Relaxed structures from a DFT study of ZrH (P42/mmc)

They can include metastable forms and reference structures, such as a clean host or a free molecule. Learned potentials proposed many of the starting structures, and made any amorphous part.

A crystal (ZrH), relaxed in rev-vdW-DF2:
{"group": "P4_2/mmc", "cell": {"a": 3.219, "c": 4.999}, "sites": [["H", "2e", 0, 0, 0.25], ["Zr", "2c", 0, 0.5, 0]]}
